Relaxed crystal structures

CaSO4 (P6422), relaxed in r2SCAN:
{"group": "P6_422", "cell": {"a": 6.987, "c": 6.28}, "sites": [["Ca", "3c", 0.5, 0, 0], ["S", "3d", 0.5, 0, 0.5], ["O", "12k", 0.1363, 0.4472, 0.6917]]}
